Relaxed structures from a DFT study of interstitial H in amorphous In-Ga-Zn oxide (In:Ga:Zn = 2:1:2)

They can include metastable forms and reference structures, such as a clean host or a free molecule. Learned potentials proposed many of the starting structures, and made any amorphous part.

A periodic cell (Ga14HIn28O91Zn28, charge -1), relaxed in r2SCAN:
162
Lattice="12.618 0 0 0 12.618 0 0 0 12.618" pbc="T T T"
O 8.528 6.785 0.007
O 4.107 10.499 0.024
In 1.565 9.359 0.154
Zn 5.693 4.267 0.251
Ga 6.796 7.251 0.357
O 4.151 3.084 0.731
In 9.367 4.951 0.742
In 10.653 7.989 0.7
O 9.472 9.899 0.732
O 7.55 3.687 0.774
O 11.274 5.936 0.763
O 2.929 7.976 0.938
O 12.342 12.553 0.921
O 5.566 6.023 1.14
Zn 5.284 1.582 1.197
O 12.295 9.345 1.239
O 6.487 8.763 1.339
O 1.306 5.129 1.414
O 7.11 11.601 1.408
Ga 8.24 0.499 1.487
In 10.95 11.205 1.612
O 1.797 1.922 1.712
Ga 7.863 9.932 1.687
In 4.247 9.422 1.848
Zn 2.665 3.679 1.96
Zn 12.396 1.577 2.069
O 2.193 10.52 2.054
O 6.952 1.566 2.28
Zn 12.195 4.875 2.3
Zn 2.385 6.596 2.339
O 11.347 3.121 2.397
O 9.69 0.082 2.493
O 4.398 0.477 2.539
Ga 7.559 3.347 2.711
O 8.739 4.962 2.726
O 10.169 7.704 2.718
In 2.26 12.604 2.695
Zn 5.954 11.935 3.013
O 3.385 4.96 3.187
Zn 5.293 5.654 3.229
In 0.705 9.466 3.19
O 4.047 7.738 3.307
O 8.454 9.819 3.422
O 5.183 10.215 3.522
O 0.427 0.449 3.584
O 1.136 7.461 3.605
O 11.477 10.523 3.601
Ga 9.629 6.231 3.656
O 6.176 3.927 3.797
O 11.234 5.406 4.046
Zn 10.577 3.313 4.13
Zn 8.913 0.638 4.232
O 8.646 2.611 4.177
Zn 4.443 1.406 4.266
O 6.359 6.859 4.333
Ga 5.44 8.523 4.412
In 10.198 8.999 4.351
O 7.26 12.124 4.56
O 3.073 12.509 4.721
Ga 2.819 4.38 4.889
O 1.003 4.497 5.021
Zn 2.921 7.493 4.985
O 1.27 10.292 5.019
Ga 7.802 10.423 5.033
In 12.038 12.067 5.049
O 3.195 2.613 5.202
In 0.071 6.442 5.215
O 9.174 7.096 5.25
O 10.161 0.292 5.635
In 7.059 3.184 5.629
O 6.773 9.105 5.677
In 3.243 10.706 5.747
O 5.612 1.616 5.771
O 3.657 5.764 5.782
Ga 7.439 6.76 5.823
O 11.562 8.281 5.842
O 4.135 8.797 5.81
Zn 2.061 1.027 5.892
O 10.945 3.321 6.039
O 9.365 10.046 6.021
Zn 6.256 12.489 6.244
O 8.09 4.97 6.406
O 1.558 7.413 6.404
O 0.242 1.098 6.463
In 0.383 3.479 6.846
In 0.603 9.298 6.833
Zn 10.05 1.869 6.945
O 4.942 11.218 6.874
In 10.116 5.118 6.963
O 11.918 11.103 6.999
Zn 5.055 5.636 7.057
O 12.175 5.546 7.177
Zn 5.496 9.228 7.193
Zn 9.623 11.644 7.193
O 8.137 2.177 7.27
In 4.184 2.565 7.32
O 6.351 7.045 7.277
O 5.837 3.9 7.394
O 2.393 3.948 7.548
Zn 2.425 5.965 7.503
O 7.649 11.918 7.503
In 10.223 8.746 7.589
O 2.212 10.341 7.618
O 2.89 0.905 7.701
Ga 12.299 0.086 7.938
O 10.118 6.813 8.344
Zn 4.343 12.316 8.345
O 10.508 0.447 8.38
Ga 7.528 0.954 8.552
In 7.721 4.073 8.595
O 5.691 1.062 8.658
O 9.847 3.92 8.671
O 12.195 8.546 8.669
O 0.023 2.675 8.767
O 4.194 6.11 8.849
Ga 12.195 6.6 8.75
O 9.305 9.96 8.942
O 5.974 9.157 9.046
Zn 7.477 10.578 9.042
O 1.414 6.408 9.106
In 6.024 7.032 9.431
O 0.771 12.497 9.387
In 1.812 1.852 9.512
O 3.756 2.647 9.471
In 2.15 10.714 9.598
O 7.688 5.868 9.697
O 8.235 12.568 9.94
O 7.51 2.519 9.982
O 4.059 11.46 10.046
In 3.422 4.601 10.14
Ga 10.017 0.177 10.249
In 11.264 3.43 10.223
O 11.665 5.657 10.287
Ga 2.099 7.415 10.442
O 3.068 8.925 10.413
In 5.494 2.21 10.488
In 9.577 6.303 10.459
Zn 12.001 9.111 10.582
In 5.112 9.699 10.948
O 11.162 1.428 10.963
O 5.36 4.264 10.989
O 1.782 3.533 11.065
Zn 9.257 9.955 11.09
O 7.211 10.39 11.127
O 10.759 11.305 11.061
O 10.342 8.245 11.203
O 0.787 10.474 11.198
O 9.569 4.218 11.434
O 2.144 0.674 11.498
O 2.737 6.03 11.522
O 5.624 7.605 11.495
In 0.002 12.497 11.496
O 0.63 7.723 11.59
Zn 8.375 2.69 11.74
Zn 7.149 12.242 11.686
Zn 3.787 12.273 11.85
O 5.472 0.734 11.989
H 12.141 3.74 12.002
In 0.484 5.383 12.033
O 8.529 0.891 12.374
Zn 2.373 2.349 12.479
Zn 4.12 6.751 12.596

A periodic cell (Ga14HIn28O91Zn28, charge -1), relaxed in HSE06:
162
Lattice="12.618 0 0 0 12.618 0 0 0 12.618" pbc="T T T"
O 4.254 10.511 0.037
In 1.458 9.276 0.115
Zn 5.685 4.256 0.279
Ga 6.787 7.233 0.337
In 9.339 4.963 0.732
In 10.69 7.997 0.669
O 9.484 9.93 0.747
O 4.157 3.071 0.779
O 7.553 3.682 0.787
O 11.241 5.94 0.786
O 2.903 7.998 0.926
O 12.278 12.561 0.892
O 5.548 6.028 1.126
Zn 5.296 1.563 1.207
O 6.524 8.739 1.315
O 12.279 9.347 1.265
O 1.297 5.138 1.441
O 7.129 11.6 1.403
Ga 8.251 0.492 1.493
O 1.814 1.895 1.732
Ga 7.854 9.925 1.691
In 10.957 11.215 1.664
In 4.203 9.435 1.833
Zn 2.655 3.685 1.972
O 2.188 10.534 2.028
Zn 12.422 1.562 2.079
O 6.973 1.564 2.282
Zn 12.194 4.866 2.334
O 11.383 3.106 2.438
Zn 2.382 6.608 2.367
O 9.687 0.076 2.513
O 4.41 0.469 2.563
Ga 7.573 3.341 2.719
O 8.762 4.95 2.721
O 10.131 7.712 2.671
In 2.286 12.591 2.72
Zn 5.965 11.916 3.003
O 3.373 4.956 3.219
Zn 5.282 5.631 3.237
In 0.739 9.481 3.197
O 4.002 7.765 3.305
O 8.47 9.84 3.405
O 5.216 10.184 3.465
O 0.432 0.387 3.568
Ga 9.626 6.246 3.638
O 1.11 7.476 3.609
O 11.504 10.515 3.612
O 6.2 3.924 3.808
Zn 10.567 3.327 4.143
O 11.223 5.432 4.056
Zn 8.898 0.626 4.247
O 8.646 2.605 4.193
Zn 4.452 1.405 4.284
O 6.316 6.857 4.338
In 10.203 8.997 4.303
Ga 5.418 8.528 4.397
O 7.247 12.111 4.571
O 3.076 12.497 4.741
Ga 2.801 4.393 4.928
O 0.986 4.512 5.033
Zn 2.912 7.512 5.012
O 1.3 10.265 5.03
Ga 7.807 10.413 5.016
In 12.024 12.079 5.052
O 3.205 2.624 5.199
In 0.063 6.45 5.222
O 9.138 7.128 5.207
O 10.16 0.273 5.638
In 7.069 3.185 5.637
O 6.766 9.107 5.656
O 5.621 1.619 5.79
O 3.641 5.781 5.804
Ga 7.426 6.752 5.803
O 11.551 8.283 5.806
O 4.135 8.824 5.804
In 3.223 10.714 5.805
Zn 2.075 1.05 5.894
O 9.38 10.041 5.964
O 10.944 3.327 6.058
Zn 6.261 12.483 6.264
O 8.106 4.975 6.392
O 1.533 7.421 6.409
O 0.256 1.128 6.455
In 0.582 9.298 6.827
Zn 10.05 1.844 6.924
In 0.368 3.504 6.859
O 4.934 11.219 6.891
In 10.111 5.094 6.996
O 11.969 11.133 6.975
Zn 5.049 5.632 7.066
O 12.147 5.574 7.19
Zn 5.515 9.237 7.185
Zn 9.653 11.585 7.235
O 8.143 2.176 7.279
In 4.186 2.578 7.296
O 6.355 7.04 7.269
O 5.851 3.898 7.382
O 2.384 3.951 7.494
Zn 2.405 5.971 7.527
In 10.175 8.688 7.486
O 7.663 11.917 7.511
O 2.903 0.914 7.703
O 2.192 10.306 7.654
Ga 12.344 0.106 7.924
O 10.066 6.817 8.326
O 10.554 0.452 8.362
Zn 4.342 12.318 8.367
Ga 7.549 0.941 8.556
In 7.721 4.057 8.599
O 12.127 8.584 8.639
O 5.72 1.02 8.688
O 9.836 3.914 8.692
O 0.045 2.704 8.777
Ga 12.158 6.643 8.767
O 9.398 10.025 8.803
O 4.203 6.08 8.866
Zn 7.549 10.558 9.048
O 1.374 6.464 9.098
O 5.998 9.143 9.051
O 3.801 2.666 9.409
In 6.026 7.021 9.414
O 0.796 12.51 9.387
In 1.843 1.866 9.504
In 2.141 10.68 9.625
O 7.678 5.853 9.688
O 8.29 12.58 9.942
O 7.513 2.517 9.986
O 4.049 11.412 10.042
Ga 10.073 0.173 10.198
In 11.276 3.443 10.217
In 3.46 4.575 10.182
O 11.603 5.685 10.277
Zn 11.682 9.494 10.354
In 5.504 2.2 10.467
In 9.551 6.319 10.457
Ga 2.049 7.386 10.485
O 3.01 8.908 10.508
O 11.203 1.408 10.95
In 5.117 9.677 10.938
O 1.866 3.423 11.04
O 5.369 4.221 11.02
O 10.777 11.247 10.968
O 7.229 10.412 11.106
O 10.292 8.298 11.199
O 0.743 10.457 11.182
Zn 9.168 9.982 11.284
O 2.168 0.614 11.527
O 9.606 4.188 11.459
O 2.745 5.997 11.516
O 5.626 7.601 11.472
In 0.056 12.514 11.504
Zn 8.386 2.682 11.743
O 0.605 7.605 11.676
Zn 7.158 12.276 11.671
Zn 3.82 12.235 11.852
O 5.478 0.75 11.977
H 12.248 3.792 11.95
In 0.414 5.469 12.101
O 8.547 0.885 12.388
Zn 2.42 2.296 12.498
Zn 4.104 6.782 12.579
O 8.506 6.753 12.567

A periodic cell (Ga14In28O91Zn28), relaxed in r2SCAN:
161
Lattice="12.618 0 0 0 12.618 0 0 0 12.618" pbc="T T T"
Zn 5.812 4.293 0.109
In 1.652 9.382 0.09
Ga 6.846 7.232 0.293
O 4.354 3.165 0.702
O 7.621 3.674 0.74
O 11.346 5.904 0.725
In 10.687 7.971 0.672
O 9.495 9.855 0.699
In 9.444 4.896 0.759
O 2.961 7.904 0.859
O 12.275 12.557 0.941
O 5.615 6.007 1.063
Zn 5.288 1.59 1.189
O 12.352 9.312 1.18
O 6.511 8.724 1.297
O 1.365 5.144 1.408
O 7.131 11.564 1.368
Ga 8.268 0.463 1.472
O 1.801 1.968 1.649
Ga 7.88 9.894 1.639
In 10.942 11.169 1.593
Zn 2.783 3.675 1.734
In 4.275 9.349 1.802
O 2.22 10.496 2.015
Zn 12.402 1.577 2.058
O 6.975 1.533 2.236
O 11.346 3.134 2.346
Zn 12.276 4.844 2.296
Zn 2.433 6.586 2.318
O 9.691 0.034 2.505
O 4.404 0.46 2.499
In 2.252 0 2.572
Ga 7.561 3.304 2.666
O 10.27 7.669 2.692
O 8.833 4.895 2.75
Zn 5.948 11.897 2.949
O 3.43 4.911 3.133
Zn 5.346 5.613 3.132
In 0.737 9.436 3.139
O 4.038 7.701 3.275
O 8.494 9.766 3.363
O 5.188 10.176 3.474
O 0.477 0.493 3.61
Ga 9.706 6.213 3.641
O 1.171 7.429 3.608
O 11.515 10.504 3.57
O 6.21 3.917 3.764
Zn 10.487 3.326 4.042
O 11.315 5.377 4.032
O 8.633 2.55 4.143
Zn 8.919 0.587 4.222
Zn 4.461 1.372 4.227
O 6.337 6.829 4.3
In 10.237 8.986 4.323
Ga 5.439 8.496 4.374
O 7.267 12.069 4.502
O 3.091 12.505 4.662
Ga 2.873 4.346 4.794
Zn 2.92 7.479 4.951
O 1.297 10.264 4.979
Ga 7.829 10.374 4.956
In 12.039 12.049 5.013
O 1.077 4.456 5.134
In 0.084 6.445 5.225
O 9.205 7.137 5.179
O 3.248 2.614 5.25
O 10.156 0.248 5.641
In 7.14 3.219 5.599
O 6.784 9.081 5.62
O 5.705 1.607 5.688
Ga 7.478 6.778 5.745
In 3.261 10.698 5.691
Zn 2.066 1.006 5.813
O 3.609 5.687 5.846
O 11.589 8.284 5.83
O 4.146 8.775 5.782
O 10.793 3.286 5.99
O 9.373 10.05 5.986
Zn 6.294 12.451 6.167
O 8.123 5.001 6.286
O 1.575 7.424 6.389
O 0.275 1.105 6.479
In 0.17 3.398 6.678
In 0.639 9.309 6.812
O 4.955 11.225 6.828
Zn 9.968 1.794 6.937
In 10.061 5.097 7.017
Zn 5.131 5.665 7.006
O 11.959 11.091 6.97
O 12.139 5.499 7.135
Zn 5.525 9.232 7.146
In 4.385 2.504 7.189
O 6.433 7.057 7.236
Zn 9.568 11.606 7.237
O 8.095 2.2 7.339
O 5.916 3.939 7.384
Zn 2.539 6.089 7.5
O 7.581 11.993 7.541
O 3.012 0.923 7.627
In 10.257 8.731 7.558
O 2.236 10.388 7.593
Ga 12.29 0.037 7.939
O 2.852 3.743 8.093
O 10.137 6.811 8.344
Zn 4.387 12.261 8.337
O 10.51 0.426 8.377
Ga 7.426 0.992 8.622
O 0.072 2.793 8.638
O 12.242 8.486 8.626
O 5.532 1.228 8.702
O 9.832 3.946 8.749
In 7.692 4.018 8.712
Ga 12.213 6.544 8.717
O 4.243 6.25 8.78
O 9.35 10.021 8.854
O 6.01 9.192 8.997
In 1.873 1.911 9.126
O 1.443 6.314 9.051
Zn 7.505 10.592 9.059
In 6.112 7.075 9.373
O 0.84 12.586 9.36
In 2.166 10.724 9.587
O 7.722 5.855 9.723
In 3.542 4.579 9.937
O 8.194 12.543 9.939
O 7.424 2.451 10.072
O 4.075 11.47 10.05
In 11.415 3.405 10.249
Ga 9.979 0.194 10.264
O 11.697 5.644 10.296
O 3.093 8.888 10.343
Ga 2.188 7.34 10.362
In 9.627 6.235 10.458
Zn 12.06 8.997 10.541
In 5.334 2.163 10.64
O 3.203 2.516 10.599
O 5.444 4.26 10.789
O 11.183 1.414 10.919
In 5.128 9.675 10.909
Zn 9.303 9.937 11.079
O 7.25 10.327 11.126
O 0.751 10.396 11.105
O 10.729 11.326 11.059
O 10.382 8.217 11.17
O 2.789 5.868 11.402
O 5.661 7.578 11.437
O 0.604 3.523 11.508
O 9.726 4.116 11.485
O 0.739 7.673 11.54
In 12.593 12.433 11.502
Zn 8.461 2.628 11.736
Zn 7.163 12.181 11.716
O 2.01 0.325 11.892
Zn 3.764 12.229 11.922
O 5.481 0.622 12.03
In 0.51 5.539 12.074
Zn 1.894 2.234 12.258
O 8.595 0.823 12.357
Zn 4.144 6.682 12.505
O 8.588 6.728 12.611
O 4.07 10.386 12.596

A periodic cell (Ga14HIn28O91Zn28, charge +1), relaxed in r2SCAN:
162
Lattice="12.618 0 0 0 12.618 0 0 0 12.618" pbc="T T T"
O 8.595 6.708 0.025
O 4.123 10.39 0.011
Zn 5.852 4.293 0.077
In 1.603 9.337 0.141
Ga 6.853 7.226 0.309
O 4.369 3.165 0.658
In 10.63 7.905 0.665
O 9.437 9.803 0.68
O 7.622 3.645 0.753
In 9.434 4.869 0.774
O 11.345 5.858 0.759
O 2.971 7.899 0.865
O 12.154 12.464 0.951
O 5.622 5.987 1.062
Zn 5.295 1.589 1.199
O 12.299 9.253 1.205
O 6.5 8.7 1.334
O 1.374 5.182 1.437
O 7.173 11.574 1.416
Ga 8.285 0.472 1.505
In 10.899 11.005 1.599
Zn 2.947 3.915 1.663
Ga 7.851 9.875 1.672
In 4.265 9.367 1.823
O 1.897 2.217 1.86
O 2.171 10.454 2.009
Zn 11.628 1.234 2.204
O 6.971 1.521 2.267
H 1.054 2.474 2.267
Zn 12.275 4.839 2.322
In 2.126 0.007 2.373
O 11.365 3.093 2.414
Zn 2.436 6.644 2.354
O 9.806 0.152 2.498
O 4.335 0.463 2.454
Ga 7.557 3.299 2.687
O 10.229 7.667 2.699
O 8.847 4.868 2.771
Zn 5.929 11.941 2.953
O 3.465 4.998 3.189
Zn 5.387 5.64 3.151
In 0.713 9.431 3.181
O 4.028 7.756 3.298
O 8.538 9.828 3.373
O 0.363 0.477 3.497
O 5.199 10.213 3.478
O 1.16 7.44 3.644
O 11.493 10.485 3.593
Ga 9.694 6.21 3.653
O 6.221 3.937 3.779
O 11.313 5.38 4.045
Zn 10.467 3.38 4.094
Zn 4.389 1.342 4.209
O 8.639 2.544 4.163
Zn 8.929 0.591 4.263
O 6.344 6.872 4.306
Ga 5.439 8.54 4.391
In 10.229 8.964 4.357
O 7.288 12.091 4.507
O 2.995 12.52 4.596
Ga 2.882 4.372 4.825
Zn 2.933 7.499 4.974
O 1.24 10.322 5.011
Ga 7.845 10.397 4.976
In 12.11 12.021 5.046
O 1.077 4.464 5.139
O 9.203 7.136 5.194
O 3.25 2.635 5.269
In 0.086 6.448 5.259
O 10.2 0.232 5.642
In 7.14 3.212 5.612
O 6.779 9.12 5.635
O 5.691 1.599 5.652
In 3.243 10.751 5.677
Zn 2.082 1.025 5.826
Ga 7.475 6.775 5.758
O 4.131 8.828 5.789
O 3.605 5.711 5.89
O 11.591 8.283 5.862
O 10.791 3.292 6.033
O 9.379 10.046 6.014
Zn 6.309 12.466 6.179
O 8.126 5.002 6.287
O 1.579 7.465 6.404
O 0.296 1.098 6.506
In 0.172 3.415 6.694
In 0.632 9.326 6.848
O 4.942 11.263 6.829
Zn 9.982 1.767 6.933
Zn 5.144 5.647 7.03
O 11.971 11.104 7.039
In 10.054 5.098 7.053
In 4.412 2.477 7.184
O 12.142 5.505 7.159
O 6.426 7.065 7.241
Zn 5.51 9.278 7.15
Zn 9.609 11.603 7.25
O 8.117 2.201 7.356
O 5.928 3.924 7.391
Zn 2.59 6.228 7.54
O 7.606 11.997 7.548
O 3.025 0.905 7.621
In 10.26 8.729 7.586
O 2.238 10.416 7.6
Ga 12.336 0.05 8
O 2.899 3.69 8.148
O 10.545 0.432 8.399
O 10.154 6.812 8.367
Zn 4.381 12.247 8.373
Ga 7.456 0.986 8.642
O 5.551 1.206 8.706
O 0.07 2.791 8.653
In 7.675 4.011 8.743
Ga 12.226 6.549 8.748
O 12.253 8.497 8.667
O 9.816 4.006 8.821
O 4.254 6.245 8.802
O 9.341 10.006 8.882
O 5.99 9.222 9.003
In 1.899 1.937 9.092
O 1.457 6.313 9.072
Zn 7.503 10.6 9.057
In 6.118 7.104 9.374
O 0.891 12.614 9.459
In 2.187 10.67 9.598
O 7.704 5.855 9.749
In 3.542 4.566 9.958
O 8.237 12.538 9.959
O 7.427 2.431 10.091
O 4.03 11.52 10.117
Ga 10.03 0.143 10.269
In 11.43 3.379 10.283
O 11.723 5.62 10.32
O 3.123 8.866 10.34
In 9.636 6.181 10.439
Ga 2.186 7.336 10.398
In 5.326 2.124 10.64
Zn 12.022 9.074 10.563
O 3.173 2.425 10.659
O 5.44 4.218 10.771
In 5.141 9.687 10.937
O 11.22 1.374 10.955
O 10.788 11.251 11.027
Zn 9.287 9.9 11.064
O 7.249 10.333 11.132
O 10.378 8.183 11.17
O 0.803 10.424 11.159
O 2.792 5.852 11.428
O 5.678 7.582 11.45
O 9.744 4.077 11.515
O 0.613 3.508 11.572
O 0.73 7.681 11.553
In 0.014 12.426 11.563
Zn 8.474 2.593 11.74
Zn 7.197 12.181 11.732
Zn 3.779 12.229 12.013
O 5.515 0.618 12.054
In 0.505 5.543 12.099
Zn 1.918 2.265 12.296
O 8.636 0.803 12.393
O 2.051 0.309 12.509
Zn 4.159 6.697 12.507

A periodic cell (Ga14HIn28O91Zn28, charge +1), relaxed in HSE06:
162
Lattice="12.618 0 0 0 12.618 0 0 0 12.618" pbc="T T T"
O 4.219 10.422 0.016
Zn 5.838 4.285 0.096
In 1.506 9.28 0.122
Ga 6.841 7.218 0.288
In 10.681 7.898 0.637
O 4.372 3.153 0.694
O 9.452 9.814 0.688
O 7.619 3.645 0.767
In 9.4 4.893 0.751
O 11.327 5.842 0.763
O 2.95 7.926 0.852
O 12.073 12.447 0.889
O 5.604 5.994 1.042
Zn 5.302 1.571 1.212
O 12.291 9.248 1.24
O 6.522 8.684 1.314
O 1.383 5.157 1.447
O 7.184 11.566 1.412
Ga 8.296 0.454 1.514
In 10.899 10.997 1.641
Zn 2.938 3.87 1.717
Ga 7.849 9.864 1.662
In 4.234 9.378 1.8
O 1.933 2.122 1.868
O 2.166 10.477 2.003
Zn 11.647 1.205 2.172
O 6.995 1.516 2.27
H 1.089 2.366 2.272
Zn 12.276 4.808 2.325
Zn 2.427 6.641 2.354
O 9.806 0.137 2.514
O 4.362 0.47 2.52
O 11.443 3.048 2.485
In 2.209 12.58 2.587
Ga 7.576 3.291 2.697
O 10.211 7.662 2.654
O 8.886 4.846 2.758
Zn 5.948 11.918 2.952
Zn 5.382 5.613 3.15
O 3.455 4.986 3.221
In 0.742 9.431 3.194
O 3.99 7.779 3.284
O 8.562 9.849 3.345
O 5.217 10.188 3.425
O 0.365 0.414 3.49
Ga 9.711 6.207 3.632
O 1.148 7.441 3.646
O 11.517 10.467 3.603
O 6.243 3.925 3.788
O 11.324 5.392 4.048
Zn 10.48 3.38 4.114
O 8.647 2.543 4.179
Zn 8.918 0.588 4.265
Zn 4.432 1.387 4.252
O 6.306 6.87 4.298
In 10.232 8.951 4.313
Ga 5.417 8.542 4.367
O 7.282 12.077 4.518
O 3.021 12.526 4.667
Ga 2.882 4.394 4.873
Ga 7.853 10.382 4.945
Zn 2.922 7.517 4.972
O 1.272 10.31 5.011
In 12.084 12.026 5.04
O 9.179 7.173 5.131
O 1.084 4.477 5.204
O 3.279 2.659 5.297
In 0.081 6.448 5.272
O 10.196 0.227 5.638
In 7.168 3.225 5.629
O 6.773 9.121 5.596
O 5.721 1.616 5.695
Ga 7.472 6.775 5.716
O 11.58 8.279 5.832
O 4.134 8.841 5.782
In 3.225 10.744 5.751
Zn 2.108 1.073 5.873
O 3.605 5.741 5.913
O 9.388 10.036 5.963
O 10.792 3.3 6.063
O 8.163 5.018 6.205
Zn 6.315 12.46 6.19
O 1.56 7.489 6.396
O 0.307 1.142 6.503
In 0.151 3.447 6.737
In 0.601 9.33 6.837
O 4.94 11.261 6.844
Zn 9.975 1.757 6.926
Zn 5.161 5.652 7.028
O 12.004 11.13 6.994
In 10.031 5.078 7.09
Zn 5.54 9.278 7.132
In 4.447 2.49 7.216
O 12.105 5.534 7.173
O 6.46 7.065 7.225
Zn 9.61 11.571 7.246
O 8.122 2.208 7.383
O 5.968 3.938 7.407
In 10.211 8.685 7.509
O 3.049 0.925 7.644
Zn 2.608 6.319 7.561
O 2.21 10.381 7.628
O 7.606 12.006 7.561
Ga 12.361 0.063 7.965
O 2.944 3.684 8.164
O 10.57 0.421 8.367
O 10.111 6.815 8.358
Zn 4.392 12.257 8.387
O 12.185 8.533 8.64
Ga 7.463 0.981 8.655
O 5.56 1.211 8.729
O 0.103 2.829 8.687
In 7.666 3.989 8.807
O 9.795 3.994 8.841
O 4.282 6.258 8.788
Ga 12.198 6.585 8.766
O 9.376 10.024 8.782
O 6.006 9.216 9.001
In 1.916 1.944 9.103
O 1.431 6.382 9.062
Zn 7.544 10.588 9.062
In 6.139 7.113 9.352
O 0.899 12.613 9.417
In 2.183 10.65 9.617
O 7.706 5.858 9.74
In 3.585 4.586 9.944
O 8.264 12.534 9.96
O 7.42 2.406 10.12
O 4.031 11.477 10.1
Ga 10.063 0.107 10.204
In 11.422 3.375 10.301
O 11.686 5.627 10.313
In 9.627 6.209 10.438
Ga 2.127 7.334 10.445
O 3.088 8.855 10.393
Zn 11.77 9.394 10.387
O 3.181 2.476 10.648
In 5.315 2.125 10.653
O 5.458 4.203 10.777
O 11.223 1.336 10.918
In 5.133 9.674 10.925
O 10.804 11.176 10.923
O 7.247 10.345 11.125
O 0.778 10.409 11.144
O 10.345 8.216 11.17
Zn 9.202 9.899 11.2
O 2.81 5.841 11.402
O 5.683 7.588 11.424
O 9.749 4.053 11.531
In 0.043 12.44 11.541
O 0.566 3.51 11.607
O 0.708 7.603 11.629
Zn 7.185 12.2 11.735
Zn 8.483 2.572 11.764
Zn 3.751 12.212 11.989
O 5.492 0.624 12.053
In 0.485 5.522 12.123
O 2.008 0.339 12.285
Zn 1.919 2.276 12.273
O 8.635 0.784 12.409
Zn 4.146 6.728 12.483
O 8.576 6.695 12.597

A periodic cell (Ga14HIn28O91Zn28, charge +1), relaxed in r2SCAN:
162
Lattice="12.618 0 0 0 12.618 0 0 0 12.618" pbc="T T T"
Zn 5.768 4.289 0.127
In 1.673 9.385 0.095
Ga 6.827 7.231 0.292
O 4.312 3.147 0.694
In 10.697 7.976 0.703
O 9.486 9.842 0.724
O 7.586 3.693 0.772
In 9.412 4.921 0.799
O 11.326 5.904 0.754
O 2.957 7.896 0.871
O 5.603 6.007 1.069
O 12.347 12.552 1.058
Zn 5.279 1.591 1.194
O 12.361 9.315 1.178
O 6.499 8.728 1.284
O 7.146 11.569 1.368
Ga 8.283 0.466 1.487
O 1.355 5.155 1.456
In 10.931 11.174 1.566
O 1.788 1.975 1.697
Ga 7.866 9.889 1.659
Zn 2.773 3.679 1.77
In 4.285 9.346 1.812
O 2.222 10.507 2.03
Zn 12.426 1.604 2.142
O 6.974 1.529 2.235
Zn 12.269 4.846 2.342
Zn 2.443 6.59 2.34
O 11.343 3.137 2.389
O 9.705 0.035 2.522
O 4.405 0.451 2.491
In 2.241 0.004 2.565
Ga 7.543 3.295 2.691
O 10.264 7.66 2.717
O 8.825 4.889 2.79
Zn 5.961 11.912 2.958
O 3.448 4.924 3.143
Zn 5.358 5.617 3.142
In 0.744 9.441 3.139
O 4.041 7.715 3.282
O 8.482 9.755 3.38
O 5.238 10.171 3.463
O 11.507 10.5 3.549
O 1.177 7.447 3.626
Ga 9.694 6.213 3.68
O 0.547 0.609 3.824
O 6.201 3.915 3.789
Zn 10.455 3.33 4.062
O 11.303 5.383 4.072
Zn 4.453 1.366 4.219
O 8.623 2.537 4.165
Zn 8.942 0.581 4.254
O 6.343 6.835 4.304
In 10.226 8.987 4.33
Ga 5.445 8.504 4.383
O 7.289 12.069 4.516
O 3.097 12.5 4.646
Ga 2.891 4.365 4.805
Zn 2.924 7.498 4.95
O 1.267 10.298 4.987
Ga 7.825 10.368 4.974
In 12.012 11.983 4.994
O 1.087 4.508 5.102
O 3.231 2.617 5.233
In 0.079 6.48 5.231
O 9.204 7.145 5.218
In 7.141 3.218 5.618
O 6.801 9.059 5.644
O 10.199 0.27 5.677
Zn 1.962 1.033 5.678
O 5.719 1.592 5.666
In 3.251 10.729 5.715
Ga 7.466 6.795 5.764
O 11.585 8.312 5.848
O 4.138 8.8 5.78
O 3.601 5.708 5.869
O 10.78 3.29 6.014
O 9.387 10.076 5.996
Zn 6.309 12.447 6.177
O 8.115 5.004 6.317
O 1.574 7.463 6.399
In 0.157 3.459 6.613
O 0.381 1.326 6.79
In 0.635 9.327 6.824
O 4.982 11.201 6.825
Zn 9.965 1.812 6.997
Zn 5.131 5.616 7.011
O 11.995 11.136 6.972
In 10.045 5.098 7.052
O 12.122 5.522 7.135
In 4.401 2.446 7.155
O 6.396 7.042 7.244
Zn 5.522 9.224 7.154
Zn 9.561 11.623 7.276
O 8.085 2.186 7.362
O 5.914 3.906 7.399
O 3.061 0.829 7.539
Zn 2.58 6.235 7.523
In 10.241 8.731 7.564
O 2.23 10.394 7.61
O 7.585 11.986 7.568
Ga 12.277 0.026 7.989
O 2.892 3.652 8.107
Zn 4.417 12.215 8.343
O 10.517 0.444 8.437
O 10.13 6.815 8.375
O 12.25 8.486 8.642
Ga 7.426 0.977 8.654
O 5.532 1.2 8.718
In 7.703 3.993 8.731
Ga 12.176 6.556 8.738
O 0.293 3.254 8.786
O 9.868 3.864 8.752
O 4.218 6.237 8.789
O 9.39 10.052 8.87
In 1.958 1.812 9.021
H 0.771 4.069 9.033
O 6.021 9.181 9.007
O 1.414 6.222 9.064
Zn 7.524 10.576 9.085
O 0.841 0.01 9.404
In 6.103 7.06 9.372
In 2.175 10.691 9.604
O 7.726 5.845 9.713
In 3.552 4.544 9.935
O 8.207 12.535 9.971
O 7.41 2.437 10.095
O 4.07 11.454 10.066
O 11.66 5.661 10.328
O 3.085 8.843 10.315
Ga 9.971 0.221 10.359
In 11.328 3.439 10.398
Ga 2.177 7.293 10.364
In 9.594 6.29 10.508
In 5.308 2.138 10.642
O 3.162 2.477 10.595
Zn 12.072 8.984 10.564
O 5.436 4.233 10.8
O 11.242 1.422 10.927
In 5.128 9.655 10.912
Zn 9.308 9.957 11.137
O 7.254 10.318 11.142
O 0.751 10.403 11.115
O 10.385 8.242 11.198
O 10.723 11.371 11.194
O 2.785 5.834 11.408
O 5.648 7.56 11.432
O 9.647 4.139 11.521
O 0.744 7.665 11.546
O 0.557 3.545 11.587
In 0.007 12.442 11.581
Zn 7.166 12.173 11.743
Zn 8.368 2.649 11.791
Zn 3.773 12.213 11.945
O 2.024 0.317 11.991
O 5.485 0.611 12.042
In 0.505 5.557 12.134
Zn 1.895 2.247 12.27
O 8.624 0.835 12.369
Zn 4.127 6.674 12.51
O 8.573 6.739 12.607
O 4.035 10.351 12.588
